Relaxed structures from a DFT study of TaF5 adsorbed on bare RuAl(110)

They can include metastable forms and reference structures, such as a clean host or a free molecule. Learned potentials proposed many of the starting structures, and made any amorphous part.

A slab (Al32F5Ru32Ta), relaxed in r2SCAN+rVV10 with the first 32 atoms held:
70
Lattice="11.9071 0 0 -5.9535 8.4196 0 0 0 27" pbc="T T F"
Al 1.488 0 5
Al 4.465 0 5
Al 7.442 0 5
Al 10.419 0 5
Ru 0 2.105 5
Ru 2.977 2.105 5
Ru 5.954 2.105 5
Ru 8.93 2.105 5
Al -1.488 4.21 5
Al 1.488 4.21 5
Al 4.465 4.21 5
Al 7.442 4.21 5
Ru -2.977 6.315 5
Ru 0 6.315 5
Ru 2.977 6.315 5
Ru 5.954 6.315 5
Ru 0 0 7.105
Ru 2.977 0 7.105
Ru 5.954 0 7.105
Ru 8.93 0 7.105
Al -1.488 2.105 7.105
Al 1.488 2.105 7.105
Al 4.465 2.105 7.105
Al 7.442 2.105 7.105
Ru -2.977 4.21 7.105
Ru 0 4.21 7.105
Ru 2.977 4.21 7.105
Ru 5.954 4.21 7.105
Al -4.465 6.315 7.105
Al -1.488 6.315 7.105
Al 1.488 6.315 7.105
Al 4.465 6.315 7.105
Al 1.488 0.003 9.186
Al 7.441 0.001 9.186
Al 10.419 -0.001 9.203
Ru -0.005 2.106 9.181
Ru 2.995 2.094 9.227
Ru 5.936 2.094 9.226
Ru 8.936 2.105 9.18
Al -1.489 4.215 9.179
Al 1.486 4.207 9.185
Al 4.466 4.209 9.167
Al 7.446 4.207 9.185
Ru -2.977 6.326 9.194
Ru 0 6.326 9.194
Ru 2.978 6.313 9.18
Ru 5.953 6.313 9.18
Al -1.489 8.415 9.248
Ru 0.026 0.009 11.267
Ru 8.905 0.011 11.264
Al 10.42 2.082 11.29
Al 1.475 2.153 11.252
Al 7.452 2.151 11.251
Ru -2.956 4.197 11.278
Ru -0.024 4.199 11.273
Ru 3.012 4.248 11.256
Ru 5.921 4.252 11.257
Al -1.49 6.323 11.261
Al 1.502 6.268 11.266
Al 7.432 6.27 11.264
Al 4.463 6.373 11.281
Al 4.468 2.079 11.391
Ru -3.041 8.373 11.405
Ru 0.064 8.371 11.405
F 4.467 2.096 13.228
Ta 4.465 0.003 13.626
F 2.518 0.179 13.622
F 6.412 0.168 13.622
F -1.494 6.629 14.142
F 4.467 0.698 15.371

A slab (Al32F5Ru32Ta), relaxed in rev-vdW-DF2 with the first 32 atoms held:
70
Lattice="11.9714 0 0 -5.9857 8.465 0 0 0 27.1458" pbc="T T F"
Al 1.496 0 5.027
Al 4.489 0 5.027
Al 7.482 0 5.027
Al 10.475 0 5.027
Ru 0 2.116 5.027
Ru 2.993 2.116 5.027
Ru 5.986 2.116 5.027
Ru 8.978 2.116 5.027
Al -1.496 4.233 5.027
Al 1.496 4.233 5.027
Al 4.489 4.233 5.027
Al 7.482 4.233 5.027
Ru -2.993 6.349 5.027
Ru 0 6.349 5.027
Ru 2.993 6.349 5.027
Ru 5.986 6.349 5.027
Ru 0 0 7.143
Ru 2.993 0 7.143
Ru 5.986 0 7.143
Ru 8.978 0 7.143
Al -1.496 2.116 7.143
Al 1.496 2.116 7.143
Al 4.489 2.116 7.143
Al 7.482 2.116 7.143
Ru -2.993 4.233 7.143
Ru 0 4.233 7.143
Ru 2.993 4.233 7.143
Ru 5.986 4.233 7.143
Al -4.489 6.349 7.143
Al -1.496 6.349 7.143
Al 1.496 6.349 7.143
Al 4.489 6.349 7.143
Al 1.496 0.004 9.219
Al 7.482 0 9.209
Ru 0 2.128 9.243
Ru 2.992 2.128 9.243
Ru 5.986 2.117 9.229
Ru 8.979 2.116 9.229
Al -1.491 4.235 9.229
Al 4.484 4.235 9.228
Al 7.483 4.232 9.24
Ru -2.997 6.348 9.231
Ru 5.99 6.348 9.23
Al -1.499 8.463 9.226
Al 4.493 8.462 9.226
Al 1.496 4.229 9.298
Ru 0.018 6.338 9.275
Ru 2.975 6.338 9.274
Ru 6.017 0.038 11.295
Ru 8.948 0.042 11.296
Al 1.498 2.117 11.344
Al 10.469 2.072 11.348
Ru -2.969 4.239 11.304
Ru 5.962 4.243 11.302
Al -1.503 6.393 11.337
Al 4.494 6.394 11.336
Ru -5.964 8.449 11.316
Ru -3.015 8.45 11.312
Al 4.497 2.072 11.351
Al 7.479 2.171 11.367
Al 7.484 6.323 11.375
Ru -0.058 4.189 11.451
Ru 3.051 4.19 11.451
Al 1.498 6.336 11.474
F 1.497 6.327 13.336
Ta 1.498 4.223 13.699
F -0.463 4.378 13.702
F 3.46 4.376 13.703
F 1.497 2.396 14.16
F 1.499 4.875 15.475

A slab (Al32F5Ru32Ta), relaxed in vdW-DF2 with the first 32 atoms held:
70
Lattice="12.2309 0 0 -6.1155 8.6486 0 0 0 27.7344" pbc="T T F"
Al 1.528 0 5.136
Al 4.586 0 5.136
Al 7.644 0 5.136
Al 10.702 0 5.136
Ru 0 2.162 5.136
Ru 3.058 2.162 5.136
Ru 6.116 2.162 5.136
Ru 9.173 2.162 5.136
Al -1.529 4.324 5.136
Al 1.529 4.324 5.136
Al 4.586 4.324 5.136
Al 7.644 4.324 5.136
Ru -3.058 6.487 5.136
Ru 0 6.487 5.136
Ru 3.058 6.487 5.136
Ru 6.116 6.487 5.136
Ru 0 0 7.298
Ru 3.058 0 7.298
Ru 6.116 0 7.298
Ru 9.173 0 7.298
Al -1.528 2.162 7.298
Al 1.529 2.162 7.298
Al 4.586 2.162 7.298
Al 7.644 2.162 7.298
Ru -3.058 4.324 7.298
Ru 0 4.324 7.298
Ru 3.058 4.324 7.298
Ru 6.116 4.324 7.298
Al -4.586 6.487 7.298
Al -1.528 6.487 7.298
Al 1.529 6.487 7.298
Al 4.586 6.487 7.298
Al 1.528 0.003 9.419
Al 7.644 0.001 9.408
Ru 0 2.175 9.438
Ru 3.057 2.176 9.438
Ru 6.116 2.164 9.424
Ru 9.173 2.163 9.424
Al -1.525 4.327 9.426
Al 4.582 4.326 9.426
Al 7.645 4.324 9.439
Ru -3.062 6.486 9.426
Ru 6.12 6.486 9.425
Al -1.532 8.646 9.425
Al 4.591 8.645 9.424
Al 1.529 4.319 9.507
Ru 0.02 6.471 9.48
Ru 3.039 6.471 9.479
Ru 6.143 0.046 11.543
Ru 9.147 0.051 11.543
Ru 6.088 4.337 11.549
Al 4.594 2.116 11.589
Al 10.699 2.116 11.588
Al 1.529 2.154 11.573
Al 7.64 2.224 11.612
Ru -3.029 4.332 11.55
Al -1.536 6.532 11.575
Al 4.59 6.533 11.574
Al 7.647 6.457 11.62
Ru -6.096 8.629 11.566
Ru -3.08 8.631 11.562
Ru -0.05 4.266 11.709
Ru 3.109 4.267 11.71
Al 1.531 6.488 11.724
F 1.53 6.449 13.593
Ta 1.531 4.322 14.061
F -0.455 4.46 14.073
F 3.517 4.453 14.075
F 1.527 2.477 14.546
F 1.532 5.065 15.832
